Relaxed structures from a DFT study of randomly placed Ge atoms on Si sites in CoSi (P213); 12.0 per 100 lattice sites, or 24% of the Si sites

They can include metastable forms, forms that only their symmetry keeps from distorting, and reference structures, such as a clean host or a free molecule. Many lattices were held, and may come from another functional. Learned potentials proposed many of the starting structures, and made any amorphous part.

A periodic cell (96 Co, 23 Ge and 73 Si atoms), relaxed in PBEsol with the lattice free:
192
Lattice="0.0016 -8.8539 -8.855 0.0007 -8.8729 8.874 -13.2943 0.0017 0.0007" pbc="T T T"
Co -12.657 -8.254 -8.196
Si -10.376 -8.181 -7.354
Si -5.958 -8.181 -7.373
Co -9.479 -10.398 -7.28
Co -0.606 -10.418 -7.275
Si -1.505 -8.185 -7.345
Co -11.696 -9.507 -6.002
Co -7.264 -9.535 -6.002
Co -2.815 -9.519 -6.009
Ge -8.169 -7.353 -5.953
Ge -3.729 -7.361 -5.962
Si -12.59 -11.754 -5.913
Si -8.159 -11.752 -5.932
Ge -3.742 -11.773 -5.923
Si -12.601 -7.357 -5.934
Si -9.553 -9.583 -5.123
Si -5.134 -9.576 -5.123
Si -0.678 -9.569 -5.134
Co -10.465 -7.27 -5.09
Co -6.022 -7.304 -5.079
Co -1.547 -7.279 -5.073
Si -0.67 -5.153 -5.103
Si -9.563 -5.122 -5.115
Co -10.438 -11.706 -5.028
Co -6.031 -11.716 -5.036
Co -1.54 -11.702 -5.009
Co -8.229 -12.655 -3.786
Co -3.8 -12.678 -3.751
Co -12.66 -12.648 -3.773
Co -12.646 -8.252 -3.829
Co -8.224 -8.258 -3.784
Co -3.783 -8.265 -3.788
Co -12.613 -3.781 -3.76
Co -8.234 -3.81 -3.794
Si -11.787 -10.399 -3.725
Si -7.359 -10.407 -3.725
Si -2.912 -10.406 -3.702
Si -11.762 -5.92 -3.741
Si -7.353 -5.944 -3.734
Si -2.893 -5.947 -3.711
Co -3.802 -3.79 -3.738
Si -10.375 -12.593 -2.908
Si -5.955 -12.61 -2.901
Si -1.534 -12.6 -2.907
Ge -10.375 -8.172 -2.908
Ge -5.948 -8.18 -2.904
Ge -1.519 -8.176 -2.904
Co -9.488 -5.982 -2.851
Co -5.041 -6.015 -2.856
Co -0.614 -5.99 -2.854
Si -10.37 -3.723 -2.9
Si -5.955 -3.717 -2.91
Ge -1.505 -3.714 -2.895
Co -9.492 -10.469 -2.841
Co -5.065 -10.48 -2.849
Co -0.626 -10.464 -2.829
Co -11.672 -13.898 -1.608
Co -7.284 -13.943 -1.585
Co -2.896 -13.942 -1.58
Co -11.723 -9.541 -1.551
Co -7.314 -9.524 -1.579
Co -2.876 -9.519 -1.552
Co -7.314 -5.052 -1.62
Co -11.697 -5.039 -1.57
Si -12.576 -11.758 -1.523
Si -8.165 -11.795 -1.534
Si -3.747 -11.785 -1.514
Si -3.733 -7.352 -1.497
Ge -12.587 -7.334 -1.483
Si -8.175 -7.347 -1.507
Co -2.833 -5.086 -1.546
Si -12.576 -2.888 -1.511
Si -8.177 -2.902 -1.51
Si -3.735 -2.889 -1.501
Si -9.53 -13.995 -0.724
Si -5.138 -14 -0.704
Ge -0.718 -13.984 -0.707
Co -10.422 -11.7 -0.659
Co -5.998 -11.74 -0.665
Co -1.608 -11.679 -0.664
Si -9.57 -9.561 -0.679
Si -5.121 -9.583 -0.693
Si -0.699 -9.579 -0.661
Si -9.559 -5.106 -0.71
Ge -5.136 -5.131 -0.7
Si -0.69 -5.134 -0.679
Co -10.427 -2.833 -0.66
Si -0.699 -0.706 -0.684
Co -10.385 -16.164 -0.634
Co -6.011 -16.153 -0.638
Co -1.618 -16.183 -0.61
Co -10.406 -7.253 -0.582
Co -6.022 -7.336 -0.615
Co -1.605 -7.277 -0.579
Co -6.027 -2.821 -0.646
Co -1.579 -2.82 -0.633
Co -8.214 -17.096 0.622
Co -3.801 -17.103 0.618
Co -8.202 -12.684 0.609
Co -3.822 -12.675 0.611
Co -12.64 -12.608 0.604
Co -3.81 -8.231 0.628
Co -12.642 -3.793 0.612
Co -8.207 -3.753 0.628
Co -3.813 -3.775 0.631
Ge -11.765 -14.821 0.726
Si -7.338 -14.811 0.675
Si -2.946 -14.831 0.693
Si -11.766 -10.35 0.69
Ge -7.348 -10.384 0.705
Si -2.92 -10.352 0.681
Co -12.65 -8.228 0.683
Co -8.266 -8.219 0.65
Si -11.776 -5.952 0.731
Ge -7.37 -5.949 0.716
Si -2.92 -5.948 0.715
Si -11.766 -1.512 0.689
Si -7.341 -1.509 0.691
Si -2.917 -1.493 0.675
Co -5.101 -14.879 1.531
Ge -10.355 -12.589 1.532
Si -5.963 -12.611 1.488
Ge -1.518 -12.586 1.521
Si -10.389 -8.157 1.545
Si -5.951 -8.165 1.534
Si -1.506 -8.175 1.533
Ge -10.379 -3.728 1.53
Si -5.974 -3.702 1.535
Ge -1.502 -3.742 1.529
Co -9.474 -14.886 1.573
Co -0.656 -14.924 1.624
Co -9.519 -10.398 1.62
Co -5.061 -10.427 1.576
Co -0.639 -10.388 1.575
Co -9.531 -6.025 1.627
Co -5.073 -5.99 1.616
Co -0.626 -6.041 1.595
Co -5.085 -1.556 1.554
Co -7.318 -13.896 2.832
Co -11.717 -13.958 2.919
Co -2.81 -13.957 2.878
Si -8.172 -11.769 2.93
Ge -3.736 -11.77 2.938
Ge -12.582 -11.75 2.947
Co -11.704 -9.469 2.871
Co -7.288 -9.457 2.871
Co -2.831 -9.501 2.857
Ge -3.737 -7.35 2.936
Si -12.596 -7.338 2.931
Si -8.189 -7.338 2.946
Co -11.742 -5.077 2.893
Co -2.839 -5.096 2.891
Co -7.297 -5.045 2.898
Ge -5.148 -13.998 3.741
Si -5.135 -9.554 3.748
Co -6.035 -11.702 3.791
Co -1.567 -11.67 3.84
Si -9.574 -9.532 3.757
Si -0.7 -9.535 3.751
Co -10.45 -7.287 3.818
Co -6.044 -7.289 3.821
Co -1.546 -7.299 3.824
Si -9.567 -5.14 3.767
Si -5.156 -5.134 3.767
Si -0.689 -5.149 3.762
Co -10.396 -11.693 3.857
Co -12.643 -8.239 5.055
Co -8.239 -8.188 5.088
Co -3.802 -8.246 5.115
Si -7.351 -5.951 5.133
Si -2.908 -5.963 5.148
Si -11.774 -5.941 5.119
Si -11.752 -10.37 5.162
Ge -7.351 -10.37 5.15
Si -2.905 -10.362 5.156
Co -9.519 -10.435 6.041
Co -5.045 -10.444 6.034
Co -0.606 -10.394 6.031
Si -10.367 -8.178 5.962
Si -5.952 -8.157 5.974
Si -1.529 -8.178 5.953
Co -9.505 -6.016 6.002
Co -5.077 -6.021 6.006
Co -0.652 -6.018 5.969
Co -11.692 -9.534 7.308
Co -7.282 -9.486 7.323
Co -2.851 -9.503 7.298
Ge -12.592 -7.375 7.333
Si -3.749 -7.355 7.343
Si -8.165 -7.344 7.341
Si -9.549 -9.563 8.177
Si -5.133 -9.565 8.169

A periodic cell (96 Co, 23 Ge and 73 Si atoms), relaxed in PBEsol with the lattice free:
192
Lattice="4.4358 -8.8616 4.4299 13.2968 4.4295 0.0076 0.0047 4.4385 13.3002" pbc="T T T"
Co 5.09 0.647 0.695
Si 10.384 2.898 0.732
Si 2.912 0.716 1.532
Si 7.36 0.705 1.539
Si 11.783 0.712 1.547
Co 3.792 -1.589 1.601
Co 12.653 2.85 1.624
Co 8.233 2.855 1.625
Co 1.577 -0.631 2.828
Co 6.03 -0.628 2.841
Co 14.84 -0.641 2.844
Si 5.145 -2.904 2.909
Si 9.579 -2.889 2.938
Co 10.456 -0.616 2.895
Si 5.149 1.527 2.902
Si 9.571 1.527 2.926
Si 13.991 1.504 2.91
Co 10.439 3.794 2.867
Ge 3.725 -5.126 3.737
Ge 8.173 -5.111 3.745
Si 3.747 -0.683 3.694
Si 8.195 -0.685 3.733
Si 12.604 -0.694 3.736
Co 2.869 1.577 3.732
Si 8.179 3.743 3.74
Si 12.572 3.746 3.738
Co 16.121 -2.856 3.838
Co 2.865 -2.839 3.784
Co 7.317 -2.834 3.79
Co 11.727 -2.821 3.804
Co 7.299 1.569 3.787
Co 11.725 1.578 3.801
Co 0.575 0.649 5.049
Co 9.522 0.632 5.046
Co 13.937 0.598 5.049
Co 5.09 0.66 5.01
Co 5.079 -8.211 5.093
Co 5.096 -3.802 5.084
Co 9.555 -3.774 5.099
Co 13.96 -3.779 5.113
Ge 1.495 -1.516 5.12
Ge 5.957 -1.517 5.131
Si 10.408 -1.512 5.139
Si 14.803 -1.532 5.149
Si 5.974 2.936 5.086
Si 10.389 2.933 5.114
Si 5.952 -5.959 5.154
Si 10.414 -5.953 5.174
Ge 2.911 0.704 5.938
Si 7.37 0.693 5.931
Si 11.786 0.68 5.931
Co 3.826 2.896 5.945
Co 8.221 2.857 5.946
Co 3.8 -6.013 6.044
Co 8.247 -6.006 6.026
Si 2.942 -3.749 5.964
Si 7.384 -3.726 5.968
Si 11.793 -3.711 5.974
Si 16.208 -3.72 5.984
Co 8.28 -1.572 6.016
Co 12.665 -1.571 6.016
Co 12.596 2.869 6.01
Si 11.763 5.138 5.951
Co 3.795 -1.603 6.052
Co 6.03 3.839 7.22
Si 5.128 -7.358 7.327
Co 6.022 -5.058 7.254
Co 10.467 -5.062 7.292
Si 5.13 -2.938 7.346
Si 9.591 -2.911 7.34
Co 6.047 -0.652 7.288
Co 10.485 -0.672 7.299
Co 14.887 -0.673 7.288
Co 1.548 -0.607 7.336
Ge 5.15 1.507 7.319
Ge 9.578 1.502 7.336
Co 10.47 3.833 7.28
Si 14.003 -2.912 7.351
Si 0.646 1.525 7.372
Ge 13.988 1.512 7.365
Si 8.197 -5.117 8.138
Ge 3.703 3.748 8.147
Si 3.718 -5.119 8.164
Co 2.877 -2.86 8.243
Co 7.319 -2.884 8.197
Co 11.745 -2.854 8.219
Co 16.151 -2.846 8.226
Si 3.699 -0.716 8.192
Si 8.2 -0.726 8.163
Si 12.626 -0.722 8.173
Co 7.31 1.528 8.244
Co 11.725 1.599 8.228
Ge 8.18 3.745 8.153
Si 12.583 3.757 8.179
Co 11.713 6.011 8.239
Co 2.792 1.566 8.255
Ge 5.938 -5.936 9.532
Co 5.033 -3.783 9.497
Co 9.523 -3.78 9.478
Co 13.948 -3.781 9.501
Co 5.016 0.621 9.499
Co 9.499 0.609 9.534
Co 13.981 0.615 9.536
Co 9.531 5.086 9.526
Co 13.923 5.062 9.522
Ge 5.949 -1.527 9.554
Si 10.397 -1.539 9.556
Si 14.823 -1.526 9.571
Si 1.481 2.9 9.566
Ge 5.962 2.929 9.583
Si 10.417 2.936 9.585
Si 14.824 2.915 9.591
Si 11.789 -3.723 10.35
Si 7.359 -3.735 10.362
Co 8.265 -1.606 10.412
Co 12.68 -1.609 10.449
Si 2.874 0.694 10.382
Si 7.38 0.691 10.39
Ge 11.801 0.698 10.387
Si 16.201 0.694 10.398
Co 3.732 2.85 10.439
Co 12.684 2.893 10.449
Si 11.775 5.126 10.393
Si 7.383 5.151 10.407
Co 12.652 7.239 10.424
Co 3.747 -1.567 10.47
Co 17.044 -1.579 10.453
Co 8.283 2.842 10.489
Co 5.956 -5.062 11.711
Co 10.473 -0.658 11.727
Co 5.993 -0.642 11.705
Co 14.871 -0.641 11.739
Co 1.552 3.802 11.696
Co 10.456 3.803 11.716
Co 14.858 3.796 11.739
Si 5.099 -2.928 11.767
Si 9.598 -2.906 11.753
Si 14.014 -2.893 11.782
Ge 5.124 1.512 11.798
Si 9.586 1.519 11.797
Si 14.006 1.529 11.791
Co 6.079 3.807 11.755
Si 9.574 5.941 11.784
Si 13.977 5.932 11.779
Co 7.266 -2.867 12.614
Si 3.7 -0.687 12.614
Ge 8.188 -0.697 12.586
Si 12.62 -0.71 12.613
Si 17.025 -0.703 12.589
Co 16.145 1.588 12.631
Ge 3.71 3.74 12.627
Si 12.617 3.741 12.599
Si 8.187 3.758 12.62
Ge 12.591 8.148 12.627
Co 11.728 -2.831 12.665
Co 2.787 1.555 12.675
Co 7.325 1.616 12.69
Co 11.752 1.58 12.67
Co 7.324 5.995 12.697
Co 11.705 5.969 12.679
Co 5.078 -3.82 13.914
Co 9.518 -3.746 13.913
Co 13.914 0.64 13.932
Ge 5.932 -1.512 13.997
Si 10.414 -1.499 13.995
Si 14.807 -1.532 13.997
Co 9.517 0.644 13.967
Co 5.051 0.676 13.979
Si 1.507 2.907 14.022
Si 5.982 2.927 14.035
Ge 10.398 2.932 14.016
Si 14.804 2.932 13.987
Co 9.505 5.115 13.963
Co 13.92 5.079 13.952
Si 7.329 -3.728 14.792
Si 2.89 0.714 14.814
Si 7.355 0.743 14.837
Si 11.796 0.704 14.811
Ge 16.195 0.699 14.806
Co 3.756 -1.555 14.857
Co 8.24 -1.587 14.867
Co 12.668 -1.586 14.853
Co 8.219 2.879 14.908
Co 12.693 2.858 14.893
Co 10.466 -0.588 16.135
Si 5.135 -2.903 16.218
Ge 9.595 -2.904 16.218
Co 14.85 -0.654 16.156
Co 6.014 -0.607 16.16
Si 13.995 1.537 16.237
Ge 12.611 -0.685 17.05
Co 7.237 -2.842 17.11

A periodic cell (96 Co, 23 Ge and 73 Si atoms), relaxed in PBEsol with the lattice free:
192
Lattice="0.0019 -8.8658 -8.8672 0.0065 -8.8645 8.866 -13.3011 -4.4262 -0.0038" pbc="T T T"
Co -12.695 -12.659 -8.238
Si -2.916 -10.371 -8.165
Ge -10.38 -12.597 -7.358
Si -1.52 -8.168 -7.351
Co -5.053 -10.46 -7.286
Co -9.47 -10.427 -7.276
Co -0.644 -10.431 -7.289
Co -11.734 -13.951 -5.991
Co -7.286 -13.938 -6.008
Si -12.619 -11.794 -5.968
Si -8.141 -11.785 -5.968
Co -7.282 -9.513 -6.015
Co -2.855 -9.507 -6.019
Si -3.71 -7.361 -5.982
Si -3.736 -11.769 -5.949
Si -9.55 -9.548 -5.159
Si -9.547 -14.011 -5.138
Si -5.143 -13.976 -5.124
Co -10.415 -11.708 -5.103
Co -5.976 -11.743 -5.094
Co -1.588 -11.69 -5.07
Si -5.106 -9.581 -5.136
Si -0.7 -9.568 -5.144
Co -1.56 -7.311 -5.105
Co -6.019 -7.315 -5.04
Co -12.647 -17.066 -3.788
Si -7.341 -14.804 -3.75
Co -12.693 -12.691 -3.816
Co -8.191 -12.683 -3.825
Co -3.779 -12.663 -3.795
Ge -11.777 -10.371 -3.753
Co -3.802 -8.253 -3.816
Co -12.713 -8.241 -3.79
Co -8.238 -8.208 -3.818
Si -11.793 -14.83 -3.749
Si -2.921 -14.817 -3.706
Ge -7.331 -10.384 -3.744
Si -2.91 -10.39 -3.749
Ge -2.913 -5.954 -3.735
Si -10.41 -17.025 -2.948
Co -9.51 -14.892 -2.876
Co -5.069 -14.869 -2.864
Ge -10.361 -12.604 -2.928
Si -5.922 -12.618 -2.921
Si -1.524 -12.594 -2.904
Co -5.035 -10.462 -2.863
Co -0.646 -10.469 -2.897
Si -10.361 -8.165 -2.913
Si -5.924 -8.172 -2.908
Si -1.525 -8.195 -2.945
Co -0.642 -6.041 -2.864
Si -1.557 -3.703 -2.928
Co -0.639 -14.876 -2.828
Co -9.476 -10.407 -2.816
Co -5.097 -6.022 -2.817
Co -11.755 -18.357 -1.597
Co -7.219 -18.363 -1.581
Co -11.712 -13.954 -1.593
Co -7.27 -13.906 -1.596
Co -2.853 -13.939 -1.579
Co -11.674 -9.498 -1.56
Co -7.25 -9.505 -1.572
Co -2.889 -9.517 -1.609
Co -7.256 -5.075 -1.584
Co -2.896 -5.023 -1.592
Si -12.603 -16.216 -1.545
Ge -8.146 -16.197 -1.521
Si -3.726 -16.201 -1.523
Si -12.599 -11.782 -1.525
Si -8.153 -11.784 -1.521
Si -3.731 -11.79 -1.53
Si -3.762 -7.375 -1.527
Ge -12.608 -7.319 -1.497
Ge -8.155 -7.345 -1.51
Si -3.745 -2.887 -1.515
Ge -9.577 -18.42 -0.699
Si -5.094 -18.422 -0.707
Co -5.955 -16.127 -0.662
Si -9.574 -13.997 -0.696
Si -5.114 -13.986 -0.714
Si -0.702 -13.994 -0.701
Co -5.978 -11.744 -0.663
Si -9.57 -9.553 -0.671
Si -5.113 -9.582 -0.72
Ge -0.698 -9.585 -0.723
Co -1.613 -7.307 -0.703
Si -9.567 -5.125 -0.694
Si -5.147 -5.106 -0.695
Ge -0.696 -5.127 -0.708
Co -10.482 -16.124 -0.631
Co -1.575 -16.145 -0.643
Co -1.596 -11.756 -0.647
Co -10.438 -11.702 -0.627
Co -10.44 -7.264 -0.604
Co -5.973 -7.287 -0.614
Co -5.975 -2.835 -0.621
Co -1.62 -2.815 -0.62
Co -12.665 -17.095 0.596
Co -3.741 -17.087 0.619
Co -8.232 -12.693 0.598
Co -3.784 -12.664 0.631
Co -12.607 -12.645 0.601
Co -3.837 -8.284 0.611
Co -8.185 -3.81 0.647
Co -3.813 -3.744 0.637
Si -7.312 -19.26 0.719
Si -11.806 -19.243 0.671
Co -8.217 -17.085 0.67
Si -11.767 -14.804 0.687
Si -7.327 -14.802 0.682
Si -2.892 -14.813 0.681
Si -11.753 -10.356 0.703
Ge -7.338 -10.375 0.697
Si -2.941 -10.424 0.693
Co -12.651 -8.204 0.701
Co -8.238 -8.2 0.682
Si -11.789 -5.946 0.722
Si -7.332 -5.947 0.715
Ge -2.945 -5.929 0.681
Si -10.363 -17.026 1.519
Ge -5.925 -17.025 1.513
Co -5.028 -14.855 1.539
Si -10.37 -12.607 1.491
Si -5.926 -12.621 1.494
Si -1.523 -12.605 1.494
Si -5.961 -8.154 1.527
Ge -1.514 -8.18 1.507
Si -10.385 -8.149 1.532
Si -5.947 -3.735 1.524
Si -1.536 -3.687 1.531
Co -9.492 -14.877 1.563
Co -0.631 -14.878 1.566
Co -5.058 -10.457 1.598
Co -0.64 -10.462 1.588
Co -9.549 -10.422 1.583
Co -9.49 -6.024 1.58
Co -5.124 -5.985 1.58
Co -0.617 -5.985 1.566
Co -11.695 -18.398 2.798
Co -7.297 -13.97 2.822
Co -11.679 -13.931 2.82
Co -2.821 -13.923 2.812
Ge -12.593 -16.231 2.896
Si -8.166 -16.209 2.914
Ge -12.579 -11.776 2.913
Ge -8.167 -11.778 2.923
Si -3.722 -11.771 2.909
Co -2.87 -9.551 2.869
Co -11.686 -9.457 2.863
Co -7.267 -9.456 2.888
Ge -3.768 -7.351 2.944
Si -12.594 -7.313 2.916
Si -8.171 -7.332 2.922
Co -2.886 -5.024 2.867
Si -9.545 -14.008 3.724
Ge -5.135 -13.992 3.727
Si -0.699 -14.007 3.713
Si -9.573 -9.537 3.74
Ge -0.714 -5.114 3.744
Co -10.395 -16.172 3.789
Co -10.436 -11.715 3.826
Co -5.995 -11.692 3.812
Co -1.602 -11.722 3.797
Si -5.128 -9.573 3.754
Si -0.736 -9.567 3.769
Co -10.439 -7.273 3.79
Co -6.037 -7.277 3.821
Co -1.604 -7.301 3.856
Co -8.228 -8.225 5.049
Ge -11.775 -14.791 5.133
Si -7.35 -14.819 5.121
Co -8.219 -12.69 5.077
Co -12.687 -12.632 5.105
Co -3.795 -12.602 5.086
Si -7.324 -10.351 5.133
Si -2.922 -10.379 5.138
Co -3.798 -8.243 5.12
Si -11.765 -10.37 5.153
Si -10.39 -12.582 5.949
Si -5.93 -8.165 5.949
Co -9.498 -14.849 6.012
Si -5.935 -12.586 5.964
Co -9.508 -10.417 5.959
Co -5.072 -10.435 6.015
Co -0.696 -10.416 6.018
Si -1.53 -8.162 5.976
Co -11.713 -13.884 7.326
Si -12.621 -11.765 7.348
Ge -8.154 -11.781 7.338
Co -2.859 -9.497 7.295
Co -10.486 -11.721 8.205
Si -0.719 -9.537 8.18
